Relaxed point defects in Mg5Te4S (I-4m2)

Each is one defect in a periodic cell, named by the atoms that it adds and removes. Nearby atoms may have rearranged, and its site needn't be the most stable one. Unless it was free, the lattice is the bulk crystal's, which may come from another functional.

S in place of one Mg atom (Mg24S6Te20, charge -3, atomic moments summing to 0.6 μB), loosely relaxed in r2SCAN+rVV10:
50
Lattice="8.9342 4.4671 0 4.4671 -8.9342 0 2.2335 2.2335 -15.4649" pbc="T T T"
Mg 11.301 2.163 -15.343
Te 6.611 -0.018 -13.964
Te 11.13 4.519 -13.9
Te 11.14 -4.461 -13.847
Te 6.724 -4.415 -13.812
Te 11.229 -0.123 -13.81
Mg 8.871 -0.031 -12.338
Mg 4.409 0.134 -12.197
Mg 8.928 -4.535 -12.102
Mg 13.456 -0.174 -12.064
Mg 8.915 4.583 -12.139
Te 4.356 -2.214 -10.75
Te 8.788 2.187 -10.733
Te 8.862 -2.18 -10.626
Te 4.211 2.236 -10.499
Te 13.533 -2.295 -10.369
Mg 11.043 1.943 -9.103
Mg 6.526 2.294 -9.063
Mg 11.149 -2.321 -9.016
Mg 6.543 -1.913 -9.03
S 11.049 -4.505 -7.794
S 6.524 -3.91 -7.815
S 2.069 -0.603 -7.781
S 11.062 -0.146 -7.792
S 6.608 0.193 -7.743
Mg 8.672 -4.592 -6.758
Mg 4.442 -4.387 -6.708
Mg 4.219 0.113 -6.716
Mg 8.904 4.401 -6.727
Mg 8.846 0.007 -6.582
S 7.559 -6.724 -6.475
Te 13.247 -2.236 -5.057
Te 8.879 -2.295 -5.018
Te 4.481 -2.133 -4.961
Te 9.048 2.213 -4.886
Te 5.056 2.401 -4.432
Mg 6.868 -6.693 -3.918
Mg 6.694 -2.252 -3.359
Mg 11.089 -2.285 -3.389
Mg 2.338 -2.196 -3.303
Mg 7.208 2.151 -2.885
Te 6.688 -4.583 -1.828
Te 2.266 0.143 -1.81
Te 11.161 -0.024 -1.702
Te 11.258 -4.382 -1.543
Te 6.821 -0.176 -1.48
Mg 4.507 -4.512 -0.122
Mg 8.877 -4.519 -0.112
Mg 4.437 0.041 -0.08
Mg 4.612 -8.831 -0.015

Te in place of one Mg atom (Mg24S5Te21, charge +1, atomic moments summing to 0.6 μB), loosely relaxed in r2SCAN+rVV10:
50
Lattice="8.9342 4.4671 0 4.4671 -8.9342 0 2.2335 2.2335 -15.4649" pbc="T T T"
Te 2.733 2.245 -15.078
Te 11.092 -4.469 -13.852
Te 6.654 0.009 -13.842
Te 11.115 -0.006 -13.837
Te 6.621 -4.186 -13.626
Te 11.088 4.207 -13.639
Mg 8.886 0.007 -12.18
Mg 8.96 -4.423 -12.084
Mg 4.501 -0.029 -12.095
Mg 13.227 0.005 -12.073
Mg 8.746 4.465 -12.087
Te 4.458 -2.241 -10.466
Te 8.93 -2.186 -10.5
Te 13.385 -2.236 -10.504
Te 4.454 2.238 -10.537
Te 8.92 2.217 -10.519
Mg 6.702 -6.698 -8.882
Mg 6.706 -2.243 -8.858
Mg 11.155 -2.218 -8.861
Mg 6.688 2.226 -8.882
Mg 11.141 2.248 -8.863
S 11.158 -4.466 -7.76
S 6.707 -4.476 -7.738
S 2.225 0.014 -7.738
S 6.686 -0.003 -7.745
S 11.152 0.014 -7.736
Mg 4.461 -4.459 -6.623
Mg 8.94 -4.467 -6.599
Mg 4.459 0.006 -6.602
Mg 8.917 -0.012 -6.602
Mg 8.921 4.476 -6.616
Te 4.442 -6.691 -4.993
Te 4.48 -2.236 -4.99
Te 8.94 -2.242 -4.96
Te 4.488 2.239 -4.967
Te 8.897 2.235 -5.001
Mg 6.684 -6.603 -3.426
Mg 2.208 -2.337 -3.445
Mg 6.7 -2.235 -3.347
Mg 11.174 -2.245 -3.335
Mg 6.71 2.24 -3.323
Te 2.432 -0.013 -1.894
Te 6.736 -4.464 -1.679
Te 6.7 -0.002 -1.696
Te 11.167 -0.004 -1.688
Te 11.215 -4.464 -1.649
Mg 4.48 -4.382 -0.104
Mg 8.924 -0.082 -0.099
Mg 8.966 -4.466 -0.018
Mg 4.513 0.001 -0.017

Mg in place of one S atom (Mg26S4Te20, charge +2), relaxed in r2SCAN+rVV10:
50
Lattice="8.9342 4.4671 0 4.4671 -8.9342 0 2.2335 2.2335 -15.4649" pbc="T T T"
Mg 6.688 2.21 -15.444
Te 6.717 -4.482 -13.891
Te 11.101 -0.011 -13.865
Te 11.138 4.497 -13.867
Te 11.102 -4.486 -13.809
Te 6.732 -0.01 -13.78
Mg 13.381 0.003 -12.424
Mg 4.447 0.118 -12.31
Mg 8.902 4.365 -12.305
Mg 8.871 -4.474 -12.204
Mg 8.955 -0.042 -12.156
Te 4.415 -2.228 -10.657
Te 13.351 -2.23 -10.656
Te 8.946 2.225 -10.558
Te 8.925 -2.288 -10.477
Te 4.461 2.253 -10.503
Mg 6.667 -1.582 -9.172
Mg 2.2 1.607 -9.159
Mg 5.464 -4.462 -9.034
Mg 11.176 -2.228 -8.871
Mg 11.143 2.123 -8.911
Mg 6.738 2.347 -8.917
S 11.421 -4.418 -7.755
S 2.302 -0.229 -7.654
S 11.14 -0.038 -7.73
S 6.69 0.232 -7.647
Mg 4.501 -0.006 -6.482
Mg 8.936 0.054 -6.542
Mg 9.075 4.421 -6.447
Mg 4.265 -4.48 -6.324
Mg 9.664 -4.448 -6.129
Te 4.482 -2.209 -4.855
Te 8.904 -2.175 -4.931
Te 4.394 2.237 -4.915
Te 8.914 2.209 -4.852
Te 4.453 -6.753 -4.847
Mg 6.648 2.174 -3.251
Mg 6.668 -6.669 -3.199
Mg 6.704 -2.251 -3.222
Mg 2.226 -2.216 -3.236
Mg 11.129 -2.193 -3.221
Te 11.113 -4.483 -1.682
Te 6.694 -4.453 -1.601
Te 2.247 0.008 -1.626
Te 6.676 -0.017 -1.61
Te 11.166 0.025 -1.61
Mg 13.366 -4.467 -0.094
Mg 8.93 -4.503 -0.002
Mg 4.462 -4.435 0.001
Mg 8.921 0.009 -0.02

Mg in place of one S atom (Mg26S4Te20, charge +4), relaxed in r2SCAN+rVV10:
50
Lattice="8.9342 4.4671 0 4.4671 -8.9342 0 2.2335 2.2335 -15.4649" pbc="T T T"
Mg 6.767 2.234 -15.37
Te 11.372 0.031 -13.95
Te 6.699 -4.487 -13.944
Te 11.216 -4.406 -13.832
Te 6.73 -0.096 -13.81
Te 11.143 4.386 -13.815
Mg 8.906 -4.489 -12.354
Mg 9.128 -0.002 -12.402
Mg 4.453 -0.172 -12.276
Mg 13.511 -0.01 -12.227
Mg 8.901 4.558 -12.161
Te 9.034 -2.247 -10.682
Te 4.554 2.162 -10.712
Te 8.899 2.214 -10.662
Te 13.422 -2.048 -10.268
Te 4.512 -2.463 -10.23
Mg 6.814 -1.113 -9.725
Mg 2.359 1.424 -9.396
Mg 6.7 2.435 -9.005
Mg 10.976 2.154 -8.923
Mg 11.04 -2.277 -8.838
S 6.59 0.286 -7.807
S 11.354 -4.437 -7.721
S 2.254 -0.217 -7.69
S 10.925 -0.033 -7.658
Mg 4.448 -4.388 -7.629
Mg 4.457 -0.06 -6.62
Mg 8.628 0.051 -6.612
Mg 9.043 4.471 -6.523
Mg 9.699 -4.5 -6.016
Te 4.56 -6.453 -5.258
Te 4.633 -2.486 -5.286
Mg 11.33 0.042 -5.099
Te 9.099 -2.103 -4.875
Te 4.513 2.109 -4.918
Te 9.113 2.19 -4.879
Mg 6.699 -6.59 -3.349
Mg 6.732 -2.306 -3.327
Mg 2.529 -1.938 -3.276
Mg 11.46 -2.384 -3.186
Mg 6.779 2.04 -3.249
Te 11.307 0.082 -1.907
Te 11.303 -4.614 -1.713
Te 6.794 -4.455 -1.676
Te 6.703 -0.143 -1.64
Te 2.331 0.161 -1.632
Mg 9.03 0.003 -0.156
Mg 4.546 -4.471 -0.093
Mg 9.051 -4.469 -0.073
Mg 0.097 -0.091 -0.001

Mg in place of one S atom (Mg26S4Te20, charge -2), loosely relaxed in r2SCAN+rVV10:
50
Lattice="8.9342 4.4671 0 4.4671 -8.9342 0 2.2335 2.2335 -15.4649" pbc="T T T"
Mg 11.144 -2.247 -15.375
Te 6.773 -0.01 -13.944
Te 11.264 0.069 -13.862
Te 11.192 4.467 -13.867
Te 6.712 -4.46 -13.847
Te 11.22 -4.501 -13.786
Mg 4.552 -0.139 -12.294
Mg 8.995 0.127 -12.282
Mg 8.941 -4.498 -12.187
Mg 13.454 -0.011 -12.143
Mg 9.007 4.532 -12.13
Te 9.108 -2.138 -10.792
Te 4.548 2.106 -10.74
Te 4.682 -2.263 -10.512
Te 13.614 -2.198 -10.464
Te 9.044 2.268 -10.543
Mg 11.227 -2.192 -8.969
Mg 6.694 2.366 -8.994
Mg 11.333 2.024 -8.867
Mg 7.177 -1.924 -8.709
Mg 7.12 -6.931 -8.577
Mg 5.905 -4.388 -8.317
S 11.207 -4.394 -7.825
S 2.267 -0.281 -7.654
S 10.734 -0.091 -7.708
S 6.601 0.269 -7.686
Mg 8.627 -4.406 -7.219
Mg 8.924 4.472 -6.614
Mg 4.449 -0.048 -6.452
Mg 3.933 -4.522 -6.436
Mg 8.68 0.004 -6.378
Te 8.834 -2.374 -4.962
Te 4.385 2.358 -5.034
Te 4.385 -2.26 -4.775
Te 13.264 -2.317 -4.817
Te 8.849 2.291 -4.839
Mg 6.682 -6.675 -3.377
Mg 6.689 -2.301 -3.276
Mg 10.996 -2.321 -3.271
Mg 6.531 2.259 -3.328
Mg 2.152 -2.173 -3.223
Te 6.687 -0.007 -1.695
Te 11.152 -0.019 -1.685
Te 6.728 -4.517 -1.613
Te 11.103 -4.513 -1.577
Te 2.211 0.08 -1.624
Mg 4.462 -4.501 -0.06
Mg 8.926 0.032 -0.07
Mg 13.378 -4.449 -0.012
Mg 4.474 0.03 -0.04

Mg in place of one S atom (Mg26S4Te20, charge -4), relaxed in r2SCAN+rVV10:
50
Lattice="8.9342 4.4671 0 4.4671 -8.9342 0 2.2335 2.2335 -15.4649" pbc="T T T"
Mg 6.702 -6.615 -15.439
Mg 11.202 -2.296 -15.312
Te 6.807 -0.021 -14.012
Te 11.096 4.453 -13.939
Te 10.977 -4.521 -13.783
Te 11.405 0.051 -13.811
Te 6.823 -4.474 -13.749
Mg 4.498 -0.111 -12.45
Mg 9.047 0.129 -12.348
Mg 8.785 4.388 -12.301
Mg 13.673 -0.053 -11.931
Mg 7.819 -4.49 -10.9
Te 9.164 -2.045 -10.795
Te 4.705 2.017 -10.826
Te 13.485 -2.462 -10.557
Te 4.514 -2.102 -10.568
Te 8.992 2.234 -10.574
Mg 11.203 -2.203 -8.934
Mg 11.239 2.078 -8.906
Mg 6.673 2.396 -8.948
Mg 7.105 -6.953 -8.843
Mg 5.869 -4.43 -8.837
Mg 7.139 -1.938 -8.779
S 11.222 -4.383 -7.754
S 2.267 -0.238 -7.672
S 10.91 -0.046 -7.657
S 6.664 0.275 -7.664
Mg 8.41 -4.436 -7.338
Mg 4.289 -4.512 -6.585
Mg 8.951 4.522 -6.615
Mg 4.46 0.061 -6.509
Mg 8.78 -0.014 -6.426
Te 4.42 2.384 -4.976
Te 8.885 -2.351 -4.945
Te 4.446 -2.219 -4.854
Te 8.88 2.292 -4.852
Te 4.411 -6.73 -4.805
Mg 6.741 -6.691 -3.305
Mg 6.722 -2.279 -3.3
Mg 11.05 -2.279 -3.276
Mg 2.211 -2.196 -3.281
Mg 6.578 2.266 -3.292
Te 6.737 -0.019 -1.679
Te 11.227 0.002 -1.673
Te 6.782 -4.482 -1.61
Te 11.144 -4.473 -1.579
Te 2.234 0.018 -1.632
Mg 8.99 -0.036 -0.059
Mg 4.539 -4.591 -0.01
Mg 4.506 0.102 -0.027

Mg in place of one S atom (Mg26S4Te20, charge +3, atomic moments summing to 0.2 μB), relaxed in r2SCAN+rVV10:
50
Lattice="8.9342 4.4671 0 4.4671 -8.9342 0 2.2335 2.2335 -15.4649" pbc="T T T"
Mg 6.765 2.208 -15.402
Te 6.717 -4.458 -13.961
Te 11.285 0.004 -13.978
Te 11.183 4.377 -13.9
Te 11.199 -4.489 -13.802
Te 6.685 -0.053 -13.785
Mg 8.895 -4.506 -12.287
Mg 9.071 -0.047 -12.35
Mg 13.471 -0.037 -12.306
Mg 4.395 -0.067 -12.202
Mg 8.978 4.409 -12.216
Te 9.019 -2.264 -10.603
Te 13.395 -2.226 -10.599
Te 8.969 2.138 -10.6
Te 4.422 2.235 -10.579
Te 4.444 -2.358 -10.502
Mg 6.736 -1.349 -9.568
Mg 6.706 2.413 -9.063
Mg 6.663 -6.931 -9.014
Mg 11.207 -2.231 -8.945
Mg 11.127 2.226 -8.916
S 11.4 -4.421 -7.785
S 6.619 0.257 -7.802
S 2.265 -0.08 -7.734
S 11.167 -0.024 -7.658
Mg 4.793 -4.572 -7.258
Mg 8.781 0.044 -6.795
Mg 4.45 -0.022 -6.623
Mg 9.064 4.454 -6.544
Mg 9.616 -4.462 -6.214
Te 4.604 -2.434 -5.195
Mg 11.366 -0.004 -5.089
Te 4.496 -6.581 -5.049
Te 9.083 -2.097 -4.964
Te 9.124 2.147 -4.951
Te 4.49 2.188 -4.956
Mg 6.717 -6.583 -3.298
Mg 6.756 -2.282 -3.347
Mg 2.476 -1.958 -3.281
Mg 6.783 2.071 -3.331
Mg 11.332 -2.445 -3.147
Te 11.274 0.053 -1.911
Te 11.246 -4.666 -1.669
Te 6.774 -4.418 -1.663
Te 6.694 -0.103 -1.697
Te 2.315 0.141 -1.64
Mg 9.005 -0.019 -0.176
Mg 4.512 -4.424 -0.075
Mg 9.003 -4.539 -0.016
Mg 0.072 -0.066 -0.008

Mg in place of one S atom (Mg26S4Te20, charge +1, atomic moments summing to 0.3 μB), relaxed in r2SCAN+rVV10:
50
Lattice="8.9342 4.4671 0 4.4671 -8.9342 0 2.2335 2.2335 -15.4649" pbc="T T T"
Mg 11.128 2.164 -15.462
Mg 6.705 2.273 -15.443
Te 6.716 -0.028 -13.881
Te 11.116 4.464 -13.89
Te 6.681 -4.475 -13.827
Te 11.212 -4.418 -13.756
Te 11.085 -0.056 -13.74
Mg 4.452 -0.03 -12.348
Mg 8.931 -4.424 -12.23
Mg 13.368 -0.062 -12.238
Mg 8.83 -0.085 -12.104
Mg 8.995 4.502 -12.125
Te 4.454 2.192 -10.657
Te 4.505 -2.239 -10.611
Te 8.929 2.218 -10.551
Te 8.73 -2.327 -10.302
Te 13.564 -2.171 -10.333
Mg 6.594 -4.452 -9.26
Mg 11.182 2.114 -8.959
Mg 6.674 2.352 -8.963
Mg 11.156 -2.23 -8.8
Mg 2.511 1.712 -8.725
Mg 6.432 -1.717 -8.621
S 11.187 -4.459 -7.742
S 11.116 -0.003 -7.731
S 2.291 -0.323 -7.546
S 6.613 0.353 -7.513
Mg 8.846 -4.61 -6.808
Mg 4.493 -4.289 -6.738
Mg 8.929 0.093 -6.495
Mg 8.916 4.407 -6.517
Mg 4.44 0.014 -6.258
Te 4.498 -6.604 -5.127
Te 8.843 -2.317 -5.147
Te 4.386 2.346 -4.856
Te 4.489 -2.301 -4.815
Te 8.922 2.257 -4.807
Mg 11.132 -2.227 -3.524
Mg 6.591 -6.67 -3.291
Mg 6.77 -2.257 -3.28
Mg 2.232 -2.245 -3.198
Mg 6.647 2.263 -3.245
Te 11.139 -4.368 -1.71
Te 11.101 -0.099 -1.691
Te 6.678 -0.007 -1.652
Te 6.685 -4.471 -1.618
Te 2.239 0.038 -1.63
Mg 4.407 -4.496 -0.065
Mg 13.367 -4.454 -0.064
Mg 8.94 -4.462 -0.021

Mg in place of one S atom (Mg26S4Te20, charge -1, atomic moments summing to 0.3 μB), relaxed in r2SCAN+rVV10:
50
Lattice="8.9342 4.4671 0 4.4671 -8.9342 0 2.2335 2.2335 -15.4649" pbc="T T T"
Mg 11.165 -2.233 -15.423
Te 6.796 -0.028 -13.965
Te 11.123 4.486 -13.91
Te 6.706 -4.431 -13.838
Te 11.246 -4.435 -13.762
Te 11.245 0.006 -13.793
Mg 4.511 -0.08 -12.431
Mg 8.942 -4.412 -12.201
Mg 8.967 0.049 -12.222
Mg 13.47 -0.018 -12.124
Mg 9.022 4.586 -12.083
Te 4.603 2.137 -10.842
Te 4.531 -2.167 -10.644
Te 8.99 -2.164 -10.588
Te 9.01 2.273 -10.574
Te 13.657 -2.142 -10.327
Mg 6.692 2.349 -9.035
Mg 11.217 -2.194 -8.897
Mg 6.751 -1.868 -8.86
Mg 11.268 2.102 -8.936
Mg 2.812 1.901 -8.719
Mg 6.054 -4.532 -8.199
S 11.234 -4.437 -7.819
S 10.827 -0.019 -7.729
S 6.566 0.267 -7.686
S 2.302 -0.259 -7.649
Mg 8.798 -4.706 -7.041
Mg 8.955 4.454 -6.614
Mg 8.713 0.023 -6.467
Mg 3.94 -4.358 -6.378
Mg 4.443 -0.035 -6.386
Te 8.795 -2.413 -5.127
Te 13.307 -2.262 -4.923
Te 4.428 2.29 -4.891
Te 8.879 2.272 -4.859
Te 4.367 -2.208 -4.692
Mg 10.992 -2.324 -3.418
Mg 6.643 -6.697 -3.333
Mg 6.731 -2.308 -3.301
Mg 6.625 2.234 -3.262
Mg 2.115 -2.187 -3.148
Te 11.108 -0.086 -1.708
Te 6.718 -0.041 -1.673
Te 6.727 -4.51 -1.63
Te 11.117 -4.454 -1.639
Te 2.216 0.078 -1.575
Mg 4.439 -4.503 -0.105
Mg 13.353 -4.409 -0.017
Mg 8.926 -0.03 -0.013
Mg 4.506 0.058 -0.002

Mg in place of one S atom (Mg26S4Te20, charge -3, atomic moments summing to 0.3 μB), relaxed in r2SCAN+rVV10:
50
Lattice="8.9342 4.4671 0 4.4671 -8.9342 0 2.2335 2.2335 -15.4649" pbc="T T T"
Mg 6.727 2.369 -15.451
Mg 6.709 -6.604 -15.404
Mg 11.168 -2.351 -15.345
Te 6.788 -0.016 -14.018
Te 11.262 0.06 -13.932
Te 11.12 4.457 -13.925
Te 6.817 -4.46 -13.679
Te 11.005 -4.501 -13.696
Mg 4.518 -0.165 -12.437
Mg 8.995 0.188 -12.344
Mg 8.854 4.504 -12.259
Mg 13.438 -0.031 -12.173
Mg 7.939 -4.457 -10.904
Te 9.209 -1.991 -10.783
Te 4.67 1.976 -10.795
Te 4.573 -2.216 -10.592
Te 9.022 2.301 -10.578
Te 13.584 -2.276 -10.531
Mg 6.701 2.355 -8.979
Mg 11.264 -2.172 -8.931
Mg 11.276 2.068 -8.915
Mg 7.146 -1.936 -8.826
Mg 5.93 -4.455 -8.688
Mg 2.7 1.942 -8.742
S 11.226 -4.397 -7.816
S 2.289 -0.271 -7.655
S 10.915 -0.038 -7.659
S 6.673 0.238 -7.679
Mg 8.542 -4.475 -7.32
Mg 8.949 4.481 -6.618
Mg 4.234 -4.493 -6.514
Mg 4.488 -0.008 -6.477
Mg 8.788 -0.008 -6.422
Te 8.844 -2.389 -5.003
Te 4.412 2.369 -5.022
Te 13.303 -2.299 -4.831
Te 4.421 -2.233 -4.799
Te 8.884 2.282 -4.843
Mg 6.709 -6.701 -3.357
Mg 6.716 -2.288 -3.285
Mg 11.008 -2.315 -3.304
Mg 6.568 2.291 -3.317
Mg 2.191 -2.186 -3.222
Te 6.683 0.01 -1.707
Te 11.218 -0.036 -1.681
Te 6.753 -4.517 -1.629
Te 11.146 -4.477 -1.561
Te 2.225 0.058 -1.61
Mg 8.949 0.025 -0.124
Mg 4.527 -4.594 0

Mg in place of one Te atom (Mg26S5Te19, charge +4), relaxed in r2SCAN+rVV10:
50
Lattice="8.9342 4.4671 0 4.4671 -8.9342 0 2.2335 2.2335 -15.4649" pbc="T T T"
Mg 2.281 2.186 -15.385
Mg 6.684 2.236 -15.427
Mg 11.144 2.256 -15.398
Mg 8.918 -2.235 -14.113
Te 6.688 -4.301 -13.827
Te 11.102 -4.333 -13.756
Te 11.172 -0.179 -13.823
Te 6.741 -0.14 -13.758
Te 11.175 4.45 -13.669
Mg 8.99 0.731 -12.464
Mg 8.857 -5.193 -12.449
Mg 4.46 -0.112 -11.986
Mg 13.399 -0.006 -12.024
Mg 8.936 4.551 -12.007
Te 4.577 -2.299 -10.388
Te 13.313 -2.196 -10.405
Te 4.462 2.134 -10.376
Te 8.964 2.318 -10.367
Mg 6.643 -6.731 -8.778
Mg 6.71 2.234 -8.761
Mg 11.252 2.24 -8.757
Mg 6.411 -2.236 -8.356
Mg 11.463 -2.233 -8.4
S 2.257 -0.006 -7.656
S 6.736 -4.514 -7.641
S 11.135 -4.49 -7.628
S 6.719 0.035 -7.616
S 11.162 0.019 -7.612
Mg 8.967 4.409 -6.51
Mg 4.494 -4.469 -6.443
Mg 8.925 -4.522 -6.425
Mg 8.943 0 -6.439
Mg 4.447 0.076 -6.44
Te 4.502 -6.728 -4.93
Te 8.877 -2.263 -4.886
Te 4.513 -2.215 -4.89
Te 8.939 2.231 -4.895
Te 4.473 2.239 -4.764
Mg 11.166 -2.234 -3.404
Mg 2.237 -2.153 -3.331
Mg 6.757 2.178 -3.252
Mg 6.677 -6.782 -3.232
Mg 6.7 -2.133 -3.221
Te 10.927 0.008 -1.786
Te 11.411 -4.436 -1.736
Te 6.683 -4.462 -1.537
Te 2.251 -0.03 -1.533
Te 6.675 0.025 -1.498
Mg 9.208 -4.528 -0.31
Mg 4.164 -4.413 -0.309

Mg in place of one Te atom (Mg26S5Te19, charge -2), relaxed in r2SCAN+rVV10:
50
Lattice="8.9342 4.4671 0 4.4671 -8.9342 0 2.2335 2.2335 -15.4649" pbc="T T T"
Mg 6.723 -2.246 -15.372
Mg 11.181 -2.151 -15.439
Mg 6.774 -6.59 -15.329
Te 11.285 -4.479 -13.964
Te 6.712 0.154 -14.011
Te 11.243 0.101 -13.807
Te 11.275 4.497 -13.773
Te 6.935 -4.388 -13.6
Mg 4.654 -0.116 -12.165
Mg 8.915 0.1 -12.165
Mg 8.969 4.598 -12.2
Mg 13.488 -0.045 -12.114
Mg 9.669 -4.466 -11.654
Mg 7.916 -2.287 -11.223
Te 8.936 2.373 -10.557
Te 13.073 -2.221 -10.479
Te 4.392 2.032 -10.498
Te 4.83 -2.298 -10.433
Mg 10.208 -2.562 -9.231
Mg 6.514 -6.749 -8.981
Mg 11.235 2.23 -8.973
Mg 6.656 2.172 -8.887
Mg 7.151 -2.233 -8.407
S 11.089 0.007 -7.927
S 11.12 -4.568 -7.759
S 2.179 -0.025 -7.76
S 6.553 -4.643 -7.67
S 6.595 0.087 -7.565
Mg 4.283 -4.555 -6.691
Mg 8.874 -4.392 -6.722
Mg 8.948 -0.161 -6.73
Mg 8.856 4.414 -6.636
Mg 4.361 0.058 -6.529
Te 4.424 -2.281 -4.992
Te 13.304 -2.273 -4.96
Te 8.944 2.147 -5.011
Te 8.933 -2.276 -4.873
Te 4.424 2.324 -4.926
Mg 6.627 -6.606 -3.365
Mg 6.722 2.293 -3.37
Mg 2.202 -2.227 -3.338
Mg 6.659 -2.236 -3.338
Mg 11.145 -2.242 -3.236
Te 6.746 0.036 -1.739
Te 2.144 0.068 -1.747
Te 11.233 -4.461 -1.577
Te 6.691 -4.431 -1.626
Te 11.21 0.031 -1.628
Mg 4.438 0.081 -0.213
Mg 8.944 0.071 -0.012

Mg in place of one Te atom (Mg26S5Te19, charge -4), loosely relaxed in r2SCAN+rVV10:
50
Lattice="8.9342 4.4671 0 4.4671 -8.9342 0 2.2335 2.2335 -15.4649" pbc="T T T"
Mg 11.302 -2.243 -15.457
Mg 11.303 2.106 -15.448
Mg 7.215 -2.354 -14.96
Mg 2.804 2.344 -15.011
Mg 5.457 -4.513 -14.581
Te 11.003 -4.39 -13.783
Te 6.637 0.218 -13.848
Te 11.146 4.283 -13.797
Te 11.325 -0.056 -13.725
Mg 7.892 -4.481 -12.958
Mg 8.896 -0.042 -12.254
Mg 8.841 4.512 -12.248
Mg 4.426 0.059 -12.142
Mg 5.102 -4.475 -11.817
Te 8.811 -2.348 -10.717
Te 8.843 2.228 -10.571
Te 4.331 2.379 -10.641
Te 13.282 -2.331 -10.358
Te 4.401 -2.117 -10.355
Mg 6.532 2.23 -8.966
Mg 6.711 -6.752 -8.898
Mg 6.772 -2.207 -8.908
Mg 10.917 -2.247 -8.934
Mg 11.034 2.268 -8.883
S 11.132 0.019 -7.771
S 6.672 -4.479 -7.749
S 11.071 -4.483 -7.745
S 2.144 -0.009 -7.678
S 6.715 0.008 -7.744
Mg 4.438 -4.486 -6.659
Mg 4.446 0.029 -6.707
Mg 8.88 -4.477 -6.599
Mg 8.927 -0.026 -6.629
Mg 8.825 4.483 -6.622
Te 4.49 -2.236 -5.026
Te 4.458 2.213 -4.961
Te 8.905 2.222 -4.976
Te 4.446 -6.686 -4.937
Te 8.991 -2.231 -4.922
Mg 2.24 -2.34 -3.351
Mg 6.704 -6.682 -3.269
Mg 6.712 -2.205 -3.336
Mg 6.681 2.268 -3.263
Mg 11.2 -2.258 -3.168
Te 2.356 -0.07 -1.801
Te 6.835 -4.399 -1.706
Te 11.39 -4.499 -1.552
Te 6.795 -0.008 -1.644
Te 11.366 -0.003 -1.568
Mg 4.496 0.183 -0.024

Mg in place of one Te atom (Mg26S5Te19, charge -1, atomic moments summing to 0.2 μB), relaxed in r2SCAN+rVV10:
50
Lattice="8.9342 4.4671 0 4.4671 -8.9342 0 2.2335 2.2335 -15.4649" pbc="T T T"
Mg 6.681 -2.264 -15.453
Mg 11.171 -2.212 -15.451
Te 11.253 -4.494 -13.892
Te 6.726 0.045 -13.926
Te 6.727 -4.532 -13.846
Te 11.301 0.056 -13.845
Te 11.23 4.449 -13.756
Mg 9.029 0.065 -12.255
Mg 9.056 -4.453 -12.195
Mg 4.597 -0.068 -12.144
Mg 13.49 -0.026 -12.081
Mg 8.946 4.574 -12.138
Mg 7.992 -2.167 -10.891
Te 4.414 2.191 -10.568
Te 9.024 2.299 -10.562
Te 4.94 -2.254 -10.408
Te 13.052 -2.211 -10.437
Mg 6.55 -6.729 -9.005
Mg 6.697 2.228 -8.965
Mg 11.318 2.248 -8.968
Mg 10.351 -2.264 -8.914
Mg 7.176 -2.248 -8.151
S 11.122 -4.511 -7.813
S 2.216 -0.004 -7.799
S 11.129 0.045 -7.842
S 6.616 -4.658 -7.634
S 6.628 0.156 -7.604
Mg 8.929 -4.51 -6.655
Mg 8.949 0.012 -6.658
Mg 8.877 4.457 -6.689
Mg 4.353 -4.563 -6.631
Mg 4.39 0.074 -6.56
Te 4.463 -2.261 -5.024
Te 8.898 -2.25 -4.97
Te 8.947 2.245 -4.992
Te 13.314 -2.293 -4.95
Te 4.421 2.267 -4.887
Mg 2.242 -2.217 -3.364
Mg 6.715 2.227 -3.355
Mg 6.619 -6.66 -3.322
Mg 11.108 -2.259 -3.287
Mg 6.674 -2.247 -3.332
Te 11.159 -4.5 -1.655
Te 2.198 0.014 -1.707
Te 6.728 -0.003 -1.697
Te 11.173 0.022 -1.693
Te 6.687 -4.451 -1.637
Mg 4.454 0.018 -0.107
Mg 8.952 0.041 -0.02
Mg 8.934 4.411 -0.003

Mg in place of one Te atom (Mg26S5Te19, charge -3, atomic moments summing to 0.3 μB), relaxed in r2SCAN+rVV10:
50
Lattice="8.9342 4.4671 0 4.4671 -8.9342 0 2.2335 2.2335 -15.4649" pbc="T T T"
Mg 6.636 2.334 -15.453
Mg 6.698 -6.558 -15.439
Mg 6.67 -2.244 -15.352
Mg 11.128 -2.199 -15.442
Te 11.197 4.499 -13.924
Te 11.004 -4.398 -13.795
Te 11.004 0.023 -13.775
Te 6.678 0.072 -13.833
Te 6.784 -4.423 -13.67
Mg 8.921 4.613 -12.389
Mg 4.446 0.088 -12.158
Mg 13.33 0.063 -12.227
Mg 8.716 -0.373 -11.83
Mg 8.891 -3.593 -11.478
Te 4.447 -2.167 -10.584
Te 13.425 -2.195 -10.586
Te 8.729 2.409 -10.632
Te 4.463 2.339 -10.545
Mg 11.331 -4.097 -9.903
Mg 9.933 -1.582 -9.467
Mg 7.028 -2.188 -9.181
Mg 11.063 2.364 -9.04
Mg 6.7 -6.664 -8.912
Mg 6.589 1.9 -8.797
S 11.087 0.204 -7.871
S 6.575 -4.442 -7.846
S 2.169 0.032 -7.734
S 11.277 -4.913 -7.585
S 6.488 -0.18 -7.633
Mg 9.002 -3.79 -7.357
Mg 4.366 -4.436 -6.759
Mg 8.863 -0.343 -6.796
Mg 4.326 0.012 -6.453
Mg 8.965 4.334 -6.477
Te 4.378 2.401 -5.074
Te 13.323 -2.22 -5.007
Te 8.908 -2.352 -4.856
Te 4.377 -2.301 -4.895
Te 8.912 2.007 -4.949
Mg 6.686 -6.64 -3.405
Mg 6.591 2.25 -3.439
Mg 2.143 -2.289 -3.261
Mg 11.143 -2.252 -3.291
Mg 6.644 -2.242 -3.302
Te 2.184 0.046 -1.713
Te 6.619 0.043 -1.691
Te 6.629 -4.467 -1.629
Te 11.152 -4.492 -1.639
Te 11.147 -0.045 -1.585
Mg 8.849 -0.048 -0.011
